Relaxed surfaces of NdInNi4 (F-43m)

Miller indices refer to the conventional cell with roughly a = 7.1 Å. A slab's termination, or an adsorbate's site, needn't be the most stable one. Unless it was free, the lattice is the bulk crystal's, which may come from another functional.

A (100) slab (8 In, 8 Nd and 32 Ni atoms), relaxed in r2SCAN:
48
Lattice="7.0822 0 0 0 7.0822 0 0 0 29.6845" pbc="T T F"
Nd 0 0 7.932
Ni 4.514 0.728 8.824
Ni 6.354 2.568 8.824
Ni 0.728 4.514 8.824
Ni 2.568 6.354 8.824
In 2.128 2.128 9.085
In 4.955 4.955 9.085
Ni 4.422 2.66 10.371
Ni 2.66 4.422 10.371
Ni 6.23 0.852 10.537
Ni 0.852 6.23 10.537
Nd 3.541 0 11.258
Nd 0 3.541 11.258
Ni 2.672 2.672 12.147
Ni 4.411 4.411 12.147
Ni 0.873 0.873 12.251
Ni 6.209 6.209 12.251
In 5.314 1.768 13.066
In 1.768 5.314 13.066
Ni 2.685 0.886 13.963
Ni 0.886 2.685 13.963
Ni 6.196 4.397 13.963
Ni 4.397 6.196 13.963
Nd 3.541 3.541 14.823
Nd 0 0 14.861
Ni 4.427 0.856 15.722
Ni 6.227 2.655 15.722
Ni 0.856 4.427 15.722
Ni 2.655 6.227 15.722
In 1.773 1.773 16.618
In 5.309 5.309 16.618
Ni 4.414 2.668 17.434
Ni 2.668 4.414 17.434
Ni 6.213 0.87 17.538
Ni 0.87 6.213 17.538
Nd 3.541 0 18.426
Nd 0 3.541 18.426
Ni 2.689 2.689 19.147
Ni 4.393 4.393 19.147
Ni 0.881 0.881 19.314
Ni 6.201 6.201 19.314
In 5.669 1.414 20.599
In 1.414 5.669 20.599
Ni 2.813 0.973 20.86
Ni 0.973 2.813 20.86
Ni 6.109 4.269 20.86
Ni 4.269 6.109 20.86
Nd 3.541 3.541 21.753

A (100) slab (4 In, 4 Nd and 16 Ni atoms), relaxed in r2SCAN with the first 9 atoms held:
24
Lattice="5.0079 0 0 0 5.0079 0 0 0 28.8114" pbc="T T F"
Ni 0 1.235 12.174
Ni 0 3.773 12.174
In 2.504 0 13.072
Ni 1.269 2.504 13.969
Ni 3.739 2.504 13.969
Nd 0 0 14.842
Ni 2.504 1.269 15.715
Ni 2.504 3.739 15.715
In 0 2.504 16.613
Nd 0 0 7.75
Ni 2.504 1.294 8.728
Ni 2.504 3.714 8.728
In 0 2.504 9.544
Ni 1.212 0 10.383
Ni 3.796 0 10.383
Nd 2.504 2.504 11.332
Ni 1.237 0 17.489
Ni 3.771 0 17.489
Nd 2.504 2.504 18.411
Ni 0 1.199 19.23
Ni 0 3.809 19.23
In 2.504 0 20.501
Ni 1.267 2.504 20.796
Ni 3.741 2.504 20.796

A (111) slab (8 In, 8 Nd and 32 Ni atoms), relaxed in r2SCAN with the first 22 atoms held:
48
Lattice="5.0079 0 0 0 8.6739 0 0 0 31.8757" pbc="T T F"
Ni 2.504 1.446 12.339
Ni 0 5.783 12.339
Nd 0 2.891 12.871
Nd 2.504 7.228 12.871
Ni 1.235 0.713 14.412
Ni 3.773 0.713 14.412
Ni 2.504 2.911 14.412
Ni 1.269 5.05 14.412
Ni 3.739 5.05 14.412
Ni 0 7.248 14.412
In 0 2.891 15.938
In 2.504 7.228 15.938
Ni 0 0 16.428
Ni 2.504 4.337 16.428
Nd 2.504 1.446 16.96
Nd 0 5.783 16.96
Ni 0 1.466 18.501
Ni 1.235 3.604 18.501
Ni 3.773 3.604 18.501
Ni 2.504 5.803 18.501
Ni 1.269 7.941 18.501
Ni 3.739 7.941 18.501
In 2.504 1.483 7.885
Ni 0 2.611 8.39
Ni 2.504 7.43 8.473
Nd 0 8.335 8.519
Nd 2.504 4.555 8.561
Ni 1.286 2.175 10.307
Ni 3.722 2.175 10.307
Ni 0 4.332 10.253
Ni 2.504 0.037 10.396
Ni 1.246 6.455 10.353
Ni 3.762 6.455 10.353
In 0 0.022 11.678
In 2.504 4.314 11.7
In 2.504 1.531 20.033
In 0 5.694 20.029
Ni 0 2.897 20.493
Ni 2.504 7.213 20.494
Nd 0 8.649 20.928
Nd 2.504 4.35 21.311
Ni 0 4.35 22.433
Ni 1.217 2.05 22.464
Ni 3.791 2.05 22.464
Ni 1.199 6.592 22.476
Ni 3.809 6.592 22.476
Ni 2.504 8.658 22.564
In 0 8.658 23.944

A (110) slab (5 In, 5 Nd and 20 Ni atoms), relaxed in r2SCAN:
30
Lattice="5.0079 0 0 0 7.0822 0 0 0 28.0051" pbc="T T F"
In 2.504 2.511 7.935
Ni 0 2.784 8.026
Nd 0 0.113 8.918
Ni 1.243 4.467 9.195
Ni 3.765 4.467 9.195
Ni 0 2.603 10.33
Ni 2.504 6.169 10.316
Nd 2.504 3.335 11.418
Ni 1.239 0.748 11.522
Ni 3.769 0.748 11.522
In 0 5.262 11.471
Ni 2.504 6.088 12.737
Ni 0 2.559 12.783
In 2.504 1.684 14.003
Ni 1.246 4.295 14.003
Ni 3.762 4.295 14.003
Nd 0 6.968 14.003
Ni 0 2.559 15.222
Ni 2.504 6.088 15.268
Ni 1.239 0.748 16.483
Ni 3.769 0.748 16.483
In 0 5.262 16.534
Nd 2.504 3.335 16.587
Ni 0 2.603 17.676
Ni 2.504 6.169 17.689
Ni 1.243 4.467 18.81
Ni 3.765 4.467 18.81
Nd 0 0.113 19.087
Ni 0 2.784 19.979
In 2.504 2.511 20.07

A (311) slab (5 In, 5 Nd and 20 Ni atoms), relaxed in r2SCAN with the first 11 atoms held:
30
Lattice="5.0079 0 0 -2.5039 8.3047 0 0 0 25.3998" pbc="T T F"
Ni 0 6.784 10.948
Ni 1.269 2.637 10.978
Ni 3.739 2.637 10.978
In 2.504 5.285 11.234
Ni 2.504 0.776 12.031
Nd 0 4.53 12.835
Ni 2.504 3.009 13.084
Ni -1.269 7.167 13.113
Ni 1.269 7.167 13.113
In 0 1.51 13.369
Ni 2.504 5.306 14.166
Ni 2.504 8.204 8.03
In 2.504 0.341 8.428
Nd 2.504 3.677 8.5
Ni 0 2.131 8.93
Ni -1.269 6.323 8.986
Ni 1.269 6.323 8.986
Ni 0 4.464 9.882
Nd 0 0.039 10.678
Nd 2.504 0.749 14.915
Ni 1.259 3.424 15.245
Ni 3.749 3.424 15.245
Ni 2.504 7.482 15.199
In 0 6.003 15.58
Ni 0 1.507 16.268
Ni 0 3.663 17.218
Ni -1.216 7.959 17.154
Ni 1.216 7.959 17.154
Nd 2.504 5.258 17.298
In 2.504 2.068 17.749

A (331) slab (7 In, 7 Nd and 28 Ni atoms), relaxed in r2SCAN with the first 15 atoms held:
42
Lattice="5.0079 0 0 2.5039 10.9144 0 0 0 26.6763" pbc="T T F"
Ni 1.269 1.424 11.811
Ni 3.739 1.424 11.811
Ni 2.504 6.901 11.788
In 2.504 9.766 12.417
Ni 5.008 3.463 12.634
Nd 5.008 8.042 12.823
Ni 2.504 0.008 13.413
Ni 3.773 5.445 13.435
Ni 6.243 5.445 13.435
In 2.504 2.872 14.042
Ni 2.504 7.484 14.259
Nd 5.008 1.149 14.448
Ni 5.008 4.029 15.038
Ni 3.739 9.466 15.06
Ni 6.277 9.466 15.06
Ni 5.008 2.571 7.98
Nd 5.008 7.107 8.003
In 2.504 1.998 8.268
Ni 1.248 4.47 8.721
Ni 3.76 4.47 8.721
Ni 5.008 9.977 8.792
Nd 5.008 0.082 9.44
Ni 2.504 6.42 9.419
Ni 5.008 2.916 10.238
Ni 3.756 8.359 10.209
Ni 6.259 8.359 10.209
In 5.008 5.76 10.798
Ni 5.008 10.368 11.082
Nd 2.504 3.923 11.162
In 5.008 7.018 15.715
Ni 2.504 0.596 15.826
Nd 2.504 5.222 15.983
Ni 1.264 2.652 16.599
Ni 3.744 2.652 16.599
Ni 2.504 8.104 16.653
Ni 5.008 4.572 17.447
Nd 5.008 9.37 17.757
In 5.008 0.828 18.057
Ni 2.504 1.323 18.096
Ni 3.745 6.525 18.058
Ni 6.271 6.525 18.058
In 2.504 3.962 18.786

A (211) slab (8 In, 8 Nd and 32 Ni atoms), relaxed in r2SCAN with the first 18 atoms held:
48
Lattice="5.0079 0 0 0 12.2668 0 0 0 26.3924" pbc="T T F"
Ni 1.235 10.726 11.404
Ni 3.773 10.726 11.404
In 0 1.022 12.117
Ni 2.504 2.549 12.097
Nd 0 4.089 12.117
Ni 0 8.71 12.117
Ni 1.269 6.637 12.85
Ni 3.739 6.637 12.85
Ni 0 10.726 13.543
Nd 2.504 0 13.563
Ni 2.504 4.621 13.563
In 2.504 9.2 13.563
Ni 1.235 2.549 14.295
Ni 3.773 2.549 14.295
Ni 0 0.532 15.008
In 0 5.111 15.008
Ni 2.504 6.637 14.988
Nd 0 8.178 15.008
Nd 2.504 4.224 7.643
In 2.504 1.104 7.869
Ni 0 2.382 7.982
Ni 2.504 8.575 8.011
In 0 8.827 8.289
Ni 1.258 6.539 8.665
Ni 3.75 6.539 8.665
Ni 0 4.541 9.223
Ni 2.504 10.721 9.199
Nd 0 12.018 9.187
Ni 1.29 2.543 9.96
Ni 3.718 2.543 9.96
In 2.504 5.099 10.642
Nd 2.504 8.252 10.631
Ni 2.504 0.51 10.653
Ni 0 6.594 10.715
Ni 1.25 10.748 15.742
Ni 3.758 10.748 15.742
Ni 0 2.495 16.362
In 2.504 0.987 16.486
Ni 2.504 8.667 16.472
Nd 2.504 4.144 16.575
Ni 1.203 6.675 17.06
Ni 3.805 6.675 17.06
Ni 0 4.558 17.689
Ni 2.504 10.631 17.732
In 0 8.948 18.037
Nd 0 12.179 18.062
Ni 1.243 2.476 18.368
Ni 3.765 2.476 18.368

A (210) slab (7 In, 7 Nd and 28 Ni atoms), relaxed in r2SCAN with the first 16 atoms held:
42
Lattice="7.0822 0 0 -3.5411 7.9182 0 0 0 26.6273" pbc="T T F"
In 1.771 0.792 11.329
Ni 0.873 3.558 11.708
Ni 2.668 7.506 11.73
Nd 0 6.335 12.12
Ni 4.414 1.193 12.533
Ni 2.668 5.163 12.511
In -1.771 3.959 12.912
Ni 2.668 2.755 13.314
Ni -2.668 6.725 13.292
Nd 0 1.584 13.704
Ni 2.668 0.412 14.095
Ni 0.873 4.36 14.116
In 1.771 7.126 14.496
Ni 4.414 1.974 14.875
Ni -0.873 5.922 14.897
Nd 3.541 4.751 15.288
In 5.457 2.842 8.144
Ni 2.762 3.447 8.064
Ni 4.289 5.156 8.796
Nd 3.492 7.916 8.837
Ni 2.64 1.196 8.856
In 1.383 5.417 9.238
Ni 0.793 2.755 9.363
Ni -0.949 6.758 9.471
Ni 4.458 0.311 10.134
Ni -0.904 4.377 10.193
Nd 3.483 3.232 10.588
Ni 6.191 1.965 10.909
Ni -2.683 6.008 11.001
Ni -2.677 7.508 15.631
Ni -0.847 3.538 15.664
In 1.754 2.353 16.134
Ni 6.155 1.15 16.435
Ni 0.835 5.087 16.375
Nd 3.563 -0.001 17.07
Ni 4.413 2.909 17.154
Ni 2.599 6.661 17.208
Ni 0.796 0.324 17.807
Ni 2.574 4.298 17.863
In -2.124 5.641 18.141
Nd -0.213 3.034 18.47
Ni 0.619 5.625 18.568
